Relaxed surfaces of Ba7Ta6O21 (C2/m)

Miller indices refer to the conventional cell with roughly a = 17.2 Å, b = 5.7 Å, c = 11.2 Å, beta = 104.9°. A slab's termination, or an adsorbate's site, needn't be the most stable one. Unless it was free, the lattice is the bulk crystal's, which may come from another functional.

A (001) slab (7 Ba, 21 O and 6 Ta atoms), relaxed in RPBE:
34
Lattice="5.799 0 0 -2.8995 8.7433 0 0 0 24.149" pbc="T T F"
Ba 2.9 2.744 7.862
Ba 0 6.001 7.861
O 2.9 0 8.036
O 0 3.144 8.034
O 2.899 5.598 8.033
Ta 2.9 0.001 9.9
Ta 0 2.906 9.921
Ta 2.9 5.837 9.92
O 1.474 1.5 10.007
O 4.325 1.5 10.008
O -1.426 7.243 10.007
O 1.426 7.243 10.006
O -1.45 4.372 10.079
O 1.45 4.372 10.081
Ba 0 0 12.075
O 2.9 0 12.075
O 0 2.892 12.075
Ba 2.9 2.926 12.075
Ba 0 5.817 12.074
O 2.9 5.851 12.074
O 1.474 1.5 14.143
O 4.325 1.5 14.142
O -1.45 4.372 14.07
O 1.45 4.372 14.068
O -1.425 7.243 14.141
O 1.426 7.243 14.142
Ta 2.899 -0.001 14.249
Ta 0 2.906 14.229
Ta 2.9 5.837 14.228
O 2.899 0 16.113
O 0 3.145 16.116
O 2.899 5.599 16.116
Ba 2.9 2.742 16.288
Ba 0 6 16.287

A (001) slab with H added as an adsorbate (14 Ba, 1 H, 42 O and 12 Ta atoms), relaxed in RPBE with the first 40 atoms held:
69
Lattice="2.8995 8.7433 0 -11.598 0 0 0 0 24.149" pbc="T T F"
Ba -8.698 2.744 6.612
Ba -2.899 2.744 6.612
Ba -5.799 6.001 6.611
Ba 0 6.001 6.611
O -8.699 0 6.786
O -2.899 0 6.786
O -5.799 3.144 6.784
O 0 3.144 6.784
O -8.699 5.598 6.783
O -2.9 5.598 6.783
Ta -8.699 0.001 8.65
Ta -2.899 0.001 8.65
Ta -5.799 2.906 8.671
Ta 0 2.906 8.671
Ta -8.699 5.837 8.67
Ta -2.899 5.837 8.67
O -10.124 1.5 8.757
O -7.273 1.5 8.758
O -4.325 1.5 8.757
O -1.474 1.5 8.758
O -7.249 4.372 8.829
O -4.349 4.372 8.831
O -1.45 4.372 8.829
O 1.45 4.372 8.831
O -7.225 7.243 8.757
O -4.373 7.243 8.756
O -1.426 7.243 8.757
O 1.426 7.243 8.756
O -8.699 0 10.825
Ba -5.799 0 10.825
O -2.9 0 10.825
Ba 0 0 10.825
Ba -8.699 2.926 10.825
O -5.799 2.892 10.825
Ba -2.899 2.926 10.825
O 0 2.892 10.825
Ba -5.799 5.817 10.824
Ba 0 5.817 10.824
O -8.698 5.851 10.824
O -2.899 5.851 10.824
O -7.269 4.363 12.791
O -1.429 4.38 12.792
O 1.45 4.372 12.821
O -10.124 1.493 12.917
O -7.279 1.485 12.87
O -4.328 1.507 12.891
O -1.463 1.492 12.882
O -4.35 4.372 12.857
O -4.37 7.237 12.89
O 1.426 7.25 12.917
O -7.235 7.252 12.883
O -1.42 7.258 12.87
Ta -2.887 0.035 13.034
Ta -5.812 2.897 12.963
Ta -0.016 2.907 13.011
Ta -8.683 5.836 13.01
Ta -2.887 5.847 12.963
Ta -5.81 8.709 13.034
O -5.893 3.1 14.836
O -2.806 5.644 14.836
O -2.929 0.007 14.886
O 0.022 3.161 14.881
O -8.718 5.581 14.88
O -5.769 8.736 14.886
Ba -8.675 2.753 15.025
Ba -0.026 5.992 15.025
Ba -3.141 2.833 15.325
Ba -5.562 5.91 15.323
H -4.351 4.374 17.091

A (001) slab (14 Ba, 42 O and 12 Ta atoms), relaxed in RPBE with the first 40 atoms held:
68
Lattice="2.8995 8.7433 0 -11.598 0 0 0 0 24.149" pbc="T T F"
Ba -8.698 2.744 6.612
Ba -2.899 2.744 6.612
Ba -5.799 6.001 6.611
Ba 0 6.001 6.611
O -8.699 0 6.786
O -2.899 0 6.786
O -5.799 3.144 6.784
O 0 3.144 6.784
O -8.699 5.598 6.783
O -2.9 5.598 6.783
Ta -8.699 0.001 8.65
Ta -2.899 0.001 8.65
Ta -5.799 2.906 8.671
Ta 0 2.906 8.671
Ta -8.699 5.837 8.67
Ta -2.899 5.837 8.67
O -10.124 1.5 8.757
O -7.273 1.5 8.758
O -4.325 1.5 8.757
O -1.474 1.5 8.758
O -7.249 4.372 8.829
O -4.349 4.372 8.831
O -1.45 4.372 8.829
O 1.45 4.372 8.831
O -7.225 7.243 8.757
O -4.373 7.243 8.756
O -1.426 7.243 8.757
O 1.426 7.243 8.756
O -8.699 0 10.825
Ba -5.799 0 10.825
O -2.9 0 10.825
Ba 0 0 10.825
Ba -8.699 2.926 10.825
O -5.799 2.892 10.825
Ba -2.899 2.926 10.825
O 0 2.892 10.825
Ba -5.799 5.817 10.824
Ba 0 5.817 10.824
O -8.698 5.851 10.824
O -2.899 5.851 10.824
O -7.249 4.371 12.821
O -4.349 4.372 12.819
O -1.45 4.372 12.821
O 1.45 4.372 12.82
O -10.125 1.5 12.893
O -7.273 1.5 12.892
O -4.326 1.5 12.892
O -1.474 1.5 12.892
O -7.225 7.243 12.892
O -4.373 7.244 12.891
O -1.426 7.243 12.892
O 1.426 7.244 12.892
Ta -8.698 0 12.999
Ta -2.9 0 12.999
Ta -5.799 2.906 12.978
Ta 0 2.906 12.979
Ta -8.698 5.838 12.979
Ta -2.899 5.838 12.978
O -8.698 0 14.862
O -2.9 0 14.862
O -5.797 3.143 14.866
O 0.001 3.143 14.866
O -8.699 5.601 14.866
O -2.901 5.601 14.866
Ba -8.699 2.744 15.034
Ba -2.902 2.744 15.035
Ba -5.796 5.999 15.035
Ba 0.001 5.999 15.034
